Relaxed crystal structures

Zr3Bi2N2 (R-3m), relaxed in r2SCAN:
{"group": "R-3m", "cell": {"a": 3.306, "c": 42.928}, "sites": [["Zr", "3a", 0, 0, 0], ["Zr", "6c", 0, 0, 0.3936], ["N", "6c", 0, 0, 0.3031], ["Bi", "6c", 0, 0, 0.1192]]}

Zr3Pb2N2 (R-3m), relaxed in r2SCAN:
{"group": "R-3m", "cell": {"a": 3.298, "c": 42.351}, "sites": [["Zr", "3a", 0, 0, 0], ["Zr", "6c", 0, 0, 0.394], ["N", "6c", 0, 0, 0.3026], ["Pb", "6c", 0, 0, 0.1233]]}

Zr3Pb2N2 (P-3m1), relaxed in r2SCAN:
{"group": "P-3m1", "cell": {"a": 3.296, "c": 14.271}, "sites": [["Zr", "1a", 0, 0, 0], ["Zr", "2d", "1/3", "2/3", 0.1799], ["N", "2d", "1/3", "2/3", 0.9088], ["Pb", "2c", 0, 0, 0.3661]]}

CsZr9Bi6N6 (P31m), relaxed in r2SCAN:
{"group": "P31m", "cell": {"a": 5.764, "c": 16.969}, "sites": [["Cs", "1a", 0, 0, 0.0006], ["Zr", "3c", 0.3333, 0, 0.5], ["Zr", "3c", 0.6668, 0, 0.6509], ["Zr", "1a", 0, 0, 0.3492], ["Zr", "2b", "1/3", "2/3", 0.3491], ["N", "1a", 0, 0, 0.5766], ["N", "2b", "1/3", "2/3", 0.5767], ["N", "3c", 0.6667, 0, 0.4234], ["Bi", "3c", 0.3356, 0, 0.797], ["Bi", "3c", 0.3353, 0, 0.203]]}

Zr3Bi2N2 (P-3m1), relaxed in r2SCAN:
{"group": "P-3m1", "cell": {"a": 3.286, "c": 14.379}, "sites": [["Zr", "1a", 0, 0, 0], ["Zr", "2d", "1/3", "2/3", 0.1827], ["N", "2d", "1/3", "2/3", 0.9112], ["Bi", "2d", "1/3", "2/3", 0.6388]]}

CsZr12Bi8N8 (R-3m), relaxed in r2SCAN:
{"group": "R-3m", "cell": {"a": 6.641, "c": 51.242}, "sites": [["Cs", "3b", 0, 0, 0.5], ["Zr", "3a", 0, 0, 0], ["Zr", "9e", 0.5, 0, 0], ["Zr", "6c", 0, 0, 0.3834], ["Zr", "18h", 0.5003, 0.4997, 0.3836], ["N", "6c", 0, 0, 0.308], ["N", "18h", 0.5, 0.5, 0.308], ["Bi", "6c", 0, 0, 0.0992], ["Bi", "18h", 0.5004, 0.4996, 0.0986]]}

KZr8N4Te8 (R-3m), relaxed in r2SCAN:
{"group": "R-3m", "cell": {"a": 7.102, "c": 36.739}, "sites": [["K", "3b", 0, 0, 0.5], ["N", "3a", 0, 0, 0], ["N", "9e", 0.5, 0, 0], ["Zr", "6c", 0, 0, 0.3649], ["Zr", "18h", 0.4995, 0.5005, 0.3649], ["Te", "6c", 0, 0, 0.2451], ["Te", "18h", 0.5009, 0.4991, 0.2456]]}

CsZr12Sb8N8 (R-3m), relaxed in r2SCAN:
{"group": "R-3m", "cell": {"a": 6.555, "c": 50.686}, "sites": [["Cs", "3b", 0, 0, 0.5], ["Zr", "3a", 0, 0, 0], ["Zr", "9e", 0.5, 0, 0], ["Zr", "6c", 0, 0, 0.3846], ["Zr", "18h", 0.5002, 0.4998, 0.3847], ["N", "6c", 0, 0, 0.3076], ["N", "18h", 0.5, 0.5, 0.3076], ["Sb", "6c", 0, 0, 0.0989], ["Sb", "18h", 0.5006, 0.4994, 0.0985]]}

CsZr27Bi18N18 (P3m1), relaxed in r2SCAN:
{"group": "P3m1", "cell": {"a": 9.931, "c": 17.269}, "sites": [["Cs", "1a", 0, 0, 0.0007], ["Zr", "3d", 0.1112, 0.8888, 0.5], ["Zr", "3d", 0.4445, 0.5555, 0.5], ["Zr", "3d", 0.7777, 0.2223, 0.5], ["Zr", "3d", 0.2224, 0.7776, 0.6495], ["Zr", "3d", 0.5556, 0.4444, 0.6495], ["Zr", "3d", 0.8887, 0.1113, 0.6493], ["Zr", "1a", 0, 0, 0.3507], ["Zr", "1b", "1/3", "2/3", 0.3506], ["Zr", "1c", "2/3", "1/3", 0.3504], ["Zr", "6e", 0.3336, 0.0001, 0.3505], ["N", "1a", 0, 0, 0.5752], ["N", "1b", "1/3", "2/3", 0.5752], ["N", "1c", "2/3", "1/3", 0.5752], ["N", "6e", 0.3334, -0.0001, 0.5752], ["N", "3d", 0.2222, 0.7778, 0.4248], ["N", "3d", 0.5556, 0.4444, 0.4247], ["N", "3d", 0.8888, 0.1112, 0.4248], ["Bi", "3d", 0.1117, 0.8883, 0.7939], ["Bi", "3d", 0.4445, 0.5555, 0.7956], ["Bi", "3d", 0.7776, 0.2224, 0.7955], ["Bi", "3d", 0.1117, 0.8883, 0.2061], ["Bi", "3d", 0.4444, 0.5556, 0.2044], ["Bi", "3d", 0.7775, 0.2225, 0.2044]]}

CsZr21Bi14N14 (R-3), relaxed in r2SCAN:
{"group": "R-3", "cell": {"a": 8.765, "c": 51.65}, "sites": [["Cs", "3b", 0, 0, 0.5], ["Zr", "3a", 0, 0, 0], ["Zr", "18f", 0.1428, 0.4285, 0], ["Zr", "6c", 0, 0, 0.3832], ["Zr", "18f", 0.1431, 0.4288, 0.3833], ["Zr", "18f", 0.8572, 0.5713, 0.3833], ["N", "6c", 0, 0, 0.3082], ["N", "18f", 0.1428, 0.4284, 0.3082], ["N", "18f", 0.8571, 0.5715, 0.3082], ["Bi", "6c", 0, 0, 0.0987], ["Bi", "18f", 0.1419, 0.4275, 0.0981], ["Bi", "18f", 0.857, 0.5714, 0.0987]]}

NaZr27Bi18N18 (P3m1), relaxed in r2SCAN:
{"group": "P3m1", "cell": {"a": 9.934, "c": 15.284}, "sites": [["Na", "1a", 0, 0, 0.0008], ["Zr", "3d", 0.1112, 0.8888, 0.5], ["Zr", "3d", 0.4445, 0.5555, 0.4999], ["Zr", "3d", 0.7777, 0.2223, 0.5001], ["Zr", "3d", 0.2226, 0.7774, 0.6689], ["Zr", "3d", 0.5556, 0.4444, 0.6689], ["Zr", "3d", 0.8887, 0.1113, 0.6687], ["Zr", "1a", 0, 0, 0.3316], ["Zr", "1b", "1/3", "2/3", 0.331], ["Zr", "1c", "2/3", "1/3", 0.331], ["Zr", "6e", 0.3339, 0.0003, 0.3311], ["N", "1a", 0, 0, 0.5849], ["N", "1b", "1/3", "2/3", 0.5849], ["N", "1c", "2/3", "1/3", 0.5851], ["N", "6e", 0.3334, -0.0002, 0.585], ["N", "3d", 0.2222, 0.7778, 0.415], ["N", "3d", 0.5557, 0.4443, 0.4151], ["N", "3d", 0.8888, 0.1112, 0.4151], ["Bi", "3d", 0.1128, 0.8872, 0.8309], ["Bi", "3d", 0.4448, 0.5552, 0.8348], ["Bi", "3d", 0.7777, 0.2223, 0.8343], ["Bi", "3d", 0.1128, 0.8872, 0.1692], ["Bi", "3d", 0.4445, 0.5555, 0.1651], ["Bi", "3d", 0.7773, 0.2227, 0.1655]]}

BaZr27Bi18N18 (P3m1), relaxed in r2SCAN:
{"group": "P3m1", "cell": {"a": 9.951, "c": 16.008}, "sites": [["Ba", "1a", 0, 0, 0.0009], ["Zr", "3d", 0.1112, 0.8888, 0.5], ["Zr", "3d", 0.4445, 0.5555, 0.5], ["Zr", "3d", 0.7777, 0.2223, 0.5001], ["Zr", "3d", 0.2227, 0.7773, 0.6611], ["Zr", "3d", 0.5556, 0.4444, 0.6611], ["Zr", "3d", 0.8884, 0.1116, 0.6602], ["Zr", "1a", 0, 0, 0.3397], ["Zr", "1b", "1/3", "2/3", 0.3393], ["Zr", "1c", "2/3", "1/3", 0.339], ["Zr", "6e", 0.3342, 0.0007, 0.3392], ["N", "1a", 0, 0, 0.5809], ["N", "1b", "1/3", "2/3", 0.581], ["N", "1c", "2/3", "1/3", 0.5811], ["N", "6e", 0.3335, -0.0001, 0.581], ["N", "3d", 0.2222, 0.7778, 0.4189], ["N", "3d", 0.5557, 0.4443, 0.4191], ["N", "3d", 0.8888, 0.1112, 0.4192], ["Bi", "3d", 0.1129, 0.8871, 0.814], ["Bi", "3d", 0.4447, 0.5553, 0.8188], ["Bi", "3d", 0.7772, 0.2228, 0.8186], ["Bi", "3d", 0.1132, 0.8868, 0.1859], ["Bi", "3d", 0.4445, 0.5555, 0.1815], ["Bi", "3d", 0.7773, 0.2227, 0.1815]]}

Cs2Zr27Bi18N18 (P3m1), relaxed in r2SCAN:
{"group": "P3m1", "cell": {"a": 9.954, "c": 17.107}, "sites": [["Cs", "1b", "1/3", "2/3", 0.0007], ["Cs", "1c", "2/3", "1/3", 0.0007], ["Zr", "3d", 0.1111, 0.8889, 0.5], ["Zr", "3d", 0.4444, 0.5556, 0.5], ["Zr", "3d", 0.7778, 0.2222, 0.5], ["Zr", "3d", 0.2221, 0.7779, 0.6504], ["Zr", "3d", 0.5556, 0.4444, 0.6503], ["Zr", "3d", 0.8891, 0.1109, 0.6506], ["Zr", "1a", 0, 0, 0.3494], ["Zr", "1b", "1/3", "2/3", 0.3496], ["Zr", "1c", "2/3", "1/3", 0.3498], ["Zr", "6e", 0.333, -0.0003, 0.3496], ["N", "1a", 0, 0, 0.5758], ["N", "1b", "1/3", "2/3", 0.5757], ["N", "1c", "2/3", "1/3", 0.5757], ["N", "6e", 0.3332, 0, 0.5758], ["N", "3d", 0.2222, 0.7778, 0.4243], ["N", "3d", 0.5555, 0.4445, 0.4243], ["N", "3d", 0.8889, 0.1111, 0.4242], ["Bi", "3d", 0.1109, 0.8891, 0.7977], ["Bi", "3d", 0.4449, 0.5551, 0.7959], ["Bi", "3d", 0.7785, 0.2215, 0.7959], ["Bi", "3d", 0.1109, 0.8891, 0.2024], ["Bi", "3d", 0.445, 0.555, 0.2041], ["Bi", "3d", 0.7785, 0.2215, 0.2042]]}

Cs2Zr27Bi18N18 (P-6m2), relaxed in r2SCAN:
{"group": "P-6m2", "cell": {"a": 9.977, "c": 17.056}, "sites": [["Cs", "1c", "1/3", "2/3", 0], ["Cs", "1e", "2/3", "1/3", 0], ["Zr", "3k", 0.1111, 0.8889, 0.5], ["Zr", "3k", 0.4444, 0.5556, 0.5], ["Zr", "3k", 0.7779, 0.2221, 0.5], ["Zr", "6n", 0.2221, 0.7779, 0.6519], ["Zr", "6n", 0.5556, 0.4444, 0.6518], ["Zr", "6n", 0.8891, 0.1109, 0.6522], ["N", "2g", 0, 0, 0.5814], ["N", "2h", "1/3", "2/3", 0.5814], ["N", "2i", "2/3", "1/3", 0.5814], ["N", "12o", 0.3332, 0, 0.5814], ["Bi", "6n", 0.111, 0.889, 0.7972], ["Bi", "6n", 0.445, 0.555, 0.7954], ["Bi", "6n", 0.7785, 0.2215, 0.7954]]}

Cs2Zr27Bi18N18 (C2/m), relaxed in r2SCAN:
{"group": "C2/m", "cell": {"a": 17.24, "b": 9.953, "c": 17.516, "beta": 102.57}, "sites": [["Cs", "4i", 0.3334, 0, 0.5002], ["Zr", "2a", 0, 0, 0], ["Zr", "4i", 0.3334, 0, 0], ["Zr", "4g", 0, 0.3333, 0], ["Zr", "8j", 0.3334, 0.3333, 0.0001], ["Zr", "4i", 0.9223, 0, 0.1508], ["Zr", "4i", 0.2556, 0, 0.1505], ["Zr", "4i", 0.5888, 0, 0.1504], ["Zr", "8j", 0.9221, 0.3331, 0.1507], ["Zr", "8j", 0.2558, 0.3333, 0.1506], ["Zr", "8j", 0.5888, 0.3336, 0.1506], ["N", "4i", 0.1279, 0, 0.0758], ["N", "4i", 0.4612, 0, 0.0758], ["N", "4i", 0.7946, 0, 0.0758], ["N", "8j", 0.1279, 0.3333, 0.0758], ["N", "8j", 0.4612, 0.3334, 0.0758], ["N", "8j", 0.7945, 0.3334, 0.0758], ["Bi", "4i", 0.0657, 0, 0.2978], ["Bi", "4i", 0.3993, 0, 0.296], ["Bi", "4i", 0.7328, 0, 0.2959], ["Bi", "8j", 0.0651, 0.3323, 0.296], ["Bi", "8j", 0.3993, 0.3337, 0.2978], ["Bi", "8j", 0.7319, 0.3325, 0.296]]}
